Relaxed point defects in Ba3ZnO4 (P4/mmm)

Each is one defect in a periodic cell, named by the atoms that it adds and removes. Nearby atoms may have rearranged, and its site needn't be the most stable one. Unless it was free, the lattice is the bulk crystal's, which may come from another functional.

One interstitial O atom (Ba24O33Zn8), relaxed in r2SCAN with the lattice free:
65
Lattice="-8.1105 -8.1106 0 -8.3304 8.3303 0 8.2205 -0.1099 -9.054" pbc="T T T"
Ba 0.001 0.015 -7.314
Ba -8.224 0.129 -7.318
O -2.184 -5.91 -7.16
Ba 0.072 -4.1 -7.217
O 2.325 -2.309 -7.195
O -5.912 -2.183 -7.155
Ba 4.116 -0.056 -7.217
Ba -4.109 0.073 -7.196
O -6.021 2.346 -7.157
O -2.329 2.345 -7.19
Ba -0.057 4.124 -7.196
Ba -4.165 4.181 -7.202
O -2.33 6.037 -7.157
Ba -4.048 -4.047 -7.105
O -2.196 -2.186 -7.133
O 2.202 2.211 -7.133
O -4.014 -8.077 -4.546
Ba -1.968 -6.126 -4.546
O -0.018 -4.081 -4.546
O -4.063 -4.031 -4.546
O -8.268 -3.791 -4.546
Ba -1.926 -2.053 -4.546
Ba -6.111 -1.984 -4.546
Ba -10.177 -1.864 -4.546
O 0.513 -0.497 -4.546
O -8.269 0.174 -4.546
O -4.303 0.174 -4.546
O -0.516 0.532 -4.546
Ba 2.069 1.942 -4.546
Ba -6.231 2.083 -4.546
Ba -2.287 2.303 -4.546
O -4.172 4.188 -4.546
Ba -6.052 6.068 -4.546
O -5.908 -5.899 -1.958
Ba -4.048 -4.047 -1.986
O -2.196 -2.186 -1.958
Ba -8.168 -3.986 -1.895
O -5.912 -2.183 -1.936
O -10.441 -2.074 -1.934
Ba -4.109 0.073 -1.895
Ba -12.325 0.163 -1.874
O -6.021 2.346 -1.934
O -2.329 2.345 -1.901
O -10.515 2.42 -1.931
Ba -8.258 4.23 -1.874
Ba -4.165 4.181 -1.889
O -6.006 6.021 -1.897
Ba 0.001 0.015 -1.777
Ba -8.224 0.13 -1.773
Zn -6.183 -6.17 -0.027
Zn -10.088 -6.117 -0.013
O -8.131 -5.927 -0.03
O -8.198 -2.063 -0.024
Zn -6.241 -1.854 -0.034
Zn -1.925 -1.912 -0.027
Zn -10.146 -1.802 -0.01
Zn -14.462 -1.744 -0.003
O -2.168 0.036 -0.03
O -10.388 0.146 -0.007
O -6.032 0.103 -0.024
O -14.253 0.213 -0.013
Zn -10.198 2.103 -0.024
Zn -6.293 2.051 -0.01
O -8.241 2.294 -0.007
O -8.308 6.158 -0.013
